Relaxed structures: Fm-3m Ar(110) on Pbcn CaNb2O6(010)

4 cells of Ar(110) on 1 of CaNb2O6(010), with [001] along [001]; the film is strained by +2.3% and +0.6% in the plane and −0.7% along its normal. The learned potential PET-MAD placed the film on the substrate, for up to three pairs of terminations. DFT then relaxed up to 6 Å on each side of the interface, with the rest of the substrate held and the rest of the film rigid, and the same atoms of each slab alone.

The interface (Ar40Ca14Nb28O84), relaxed in r2SCAN+rVV10:
166
Lattice="5.2063 0 0 0 14.9812 0 0 0 53.76" pbc="T T F"
O 0.32 1.59 7.345
O 2.274 13.392 7.347
O 4.796 6.008 7.59
O 3.007 8.973 7.587
O 2.954 3.638 7.785
O 4.852 11.348 7.784
Nb 1.454 2.492 8.369
Ca 1.3 7.485 8.355
Nb 1.143 12.488 8.375
Ca 3.902 14.978 8.548
Nb 4.035 4.93 8.772
Nb 3.771 10.048 8.768
O 0.427 3.802 9.289
O 2.174 11.177 9.289
O 2.224 1.213 9.382
O 2.556 5.975 9.437
O 0.049 9.008 9.431
O 0.377 13.768 9.388
O 5.184 6.03 10.281
O 2.627 8.95 10.279
O 4.765 1.37 10.41
O 3.041 13.609 10.407
O 3.139 3.835 10.682
O 4.67 11.148 10.681
Nb 1.456 5.067 10.99
Nb 1.146 9.915 10.987
Ca 1.302 -0.001 11.192
Ca 3.904 7.488 11.507
Nb 4.148 2.488 11.664
Nb 3.663 12.495 11.663
O 0.608 3.67 12.021
O 1.998 11.311 12.018
O 2.091 6.205 12.206
O 0.514 8.775 12.203
O 2.679 1.481 12.372
O 5.131 13.501 12.373
O 0.059 1.481 13.149
O 2.544 13.5 13.149
O 4.716 6.162 13.301
O 3.093 8.819 13.301
O 3.25 3.636 13.551
O 4.56 11.345 13.551
Nb 1.562 2.472 13.834
Nb 1.041 12.509 13.834
Ca 1.302 7.491 14.047
Ca 3.905 0 14.34
Nb 4.165 5.018 14.553
Nb 3.644 9.963 14.553
O 0.647 3.854 14.837
O 1.956 11.127 14.837
O 2.113 1.329 15.086
O 0.49 13.652 15.086
O 2.663 6.01 15.238
O 5.147 8.972 15.238
O 0.059 6.01 16.017
O 2.544 8.972 16.017
O 4.716 1.329 16.169
O 3.093 13.652 16.169
O 3.25 3.854 16.419
O 4.56 11.127 16.419
Nb 1.562 5.018 16.702
Nb 1.041 9.963 16.702
Ca 1.302 0 16.915
Ca 3.905 7.491 17.209
Nb 4.165 2.472 17.422
Nb 3.644 12.509 17.422
O 0.647 3.636 17.705
O 1.956 11.345 17.705
O 2.113 6.162 17.954
O 0.49 8.819 17.954
O 2.663 1.481 18.107
O 5.147 13.5 18.107
O 0.059 1.481 18.886
O 2.544 13.5 18.886
O 4.716 6.162 19.038
O 3.093 8.819 19.038
O 3.25 3.636 19.287
O 4.56 11.345 19.287
Nb 1.562 2.472 19.57
Nb 1.041 12.509 19.57
Ca 1.302 7.491 19.783
Ca 3.905 0 20.077
Nb 4.165 5.018 20.29
Nb 3.644 9.963 20.29
O 0.647 3.854 20.573
O 1.956 11.127 20.573
O 2.113 1.329 20.823
O 0.49 13.652 20.823
O 2.663 6.01 20.975
O 5.147 8.972 20.975
O 0.077 6.006 21.755
O 2.526 8.975 21.755
O 4.687 1.285 21.945
O 3.124 13.696 21.945
O 3.192 3.81 22.11
O 4.619 11.17 22.11
Nb 1.546 4.989 22.462
Nb 1.058 9.992 22.462
Ca 1.302 0 22.61
Ca 3.905 7.49 22.91
Nb 4.046 2.419 23.163
Nb 3.766 12.562 23.163
O 0.516 3.658 23.447
O 2.09 11.322 23.448
O 2.183 6.092 23.725
O 0.42 8.888 23.725
O 2.541 1.474 23.846
O 0.065 13.507 23.848
O 5.122 1.525 24.73
O 4.832 6.283 24.713
O 2.979 8.696 24.712
O 2.691 13.455 24.73
O 4.79 11.296 24.85
O 3.025 3.684 24.85
Nb 1.416 2.567 25.368
Nb 1.193 12.41 25.369
Ca 1.303 7.489 25.573
Nb 4.052 5.019 25.733
Nb 3.763 9.958 25.731
Ca 3.908 14.979 25.858
O 0.362 3.898 26.325
O 2.249 11.081 26.325
O 2.174 1.5 26.56
O 0.435 13.477 26.561
O 2.93 5.931 26.763
O 4.885 9.046 26.761
Ar 3.883 14.933 29.027
Ar 3.829 3.606 29.207
Ar 3.963 11.289 29.272
Ar 3.918 7.488 29.583
Ar 1.276 1.873 30.998
Ar 1.301 5.549 31.016
Ar 1.32 13.241 31.043
Ar 1.327 9.536 31.155
Ar 3.906 0.614 33.106
Ar 3.915 4.362 33.116
Ar 3.925 11.852 33.094
Ar 3.927 8.121 33.17
Ar 1.317 2.548 34.901
Ar 1.317 6.294 34.901
Ar 1.317 10.039 34.901
Ar 1.317 13.784 34.901
Ar 3.92 0.676 36.719
Ar 3.92 4.421 36.719
Ar 3.92 8.166 36.719
Ar 3.92 11.912 36.719
Ar 1.317 2.548 38.537
Ar 1.317 6.294 38.537
Ar 1.317 10.039 38.537
Ar 1.317 13.784 38.537
Ar 3.92 0.676 40.355
Ar 3.92 4.421 40.355
Ar 3.92 8.166 40.355
Ar 3.92 11.912 40.355
Ar 1.303 2.534 42.33
Ar 1.303 6.279 42.33
Ar 1.303 10.025 42.33
Ar 1.303 13.77 42.33
Ar 3.885 0.654 44.241
Ar 3.885 4.399 44.241
Ar 3.885 8.144 44.241
Ar 3.885 11.89 44.241
Ar 1.279 2.539 46.113
Ar 1.279 6.285 46.113
Ar 1.279 10.03 46.113
Ar 1.279 13.775 46.113

The strained slab of Fm-3m Ar(110) alone (Ar40), relaxed in r2SCAN+rVV10:
40
Lattice="5.2063 0 0 0 14.9812 0 0 0 30.24" pbc="T T F"
Ar 3.885 0.811 6.669
Ar 3.878 4.555 6.67
Ar 3.876 8.298 6.677
Ar 3.877 12.049 6.662
Ar 1.293 2.672 8.548
Ar 1.294 6.409 8.548
Ar 1.282 10.149 8.547
Ar 1.282 13.912 8.551
Ar 3.916 0.827 10.445
Ar 3.914 4.573 10.445
Ar 3.918 12.05 10.448
Ar 3.914 8.301 10.453
Ar 1.336 2.732 12.366
Ar 1.336 6.477 12.366
Ar 1.336 10.222 12.366
Ar 1.336 13.968 12.366
Ar 3.939 0.859 14.184
Ar 3.939 4.604 14.184
Ar 3.939 8.35 14.184
Ar 3.939 12.095 14.184
Ar 1.336 2.732 16.002
Ar 1.336 6.477 16.002
Ar 1.336 10.222 16.002
Ar 1.336 13.968 16.002
Ar 3.939 0.859 17.82
Ar 3.939 4.604 17.82
Ar 3.939 8.35 17.82
Ar 3.939 12.095 17.82
Ar 1.322 2.717 19.795
Ar 1.322 6.463 19.795
Ar 1.322 10.208 19.795
Ar 1.322 13.953 19.795
Ar 3.904 0.837 21.706
Ar 3.904 4.582 21.706
Ar 3.904 8.328 21.706
Ar 3.904 12.073 21.706
Ar 1.298 2.723 23.578
Ar 1.298 6.468 23.578
Ar 1.298 10.213 23.578
Ar 1.298 13.959 23.578
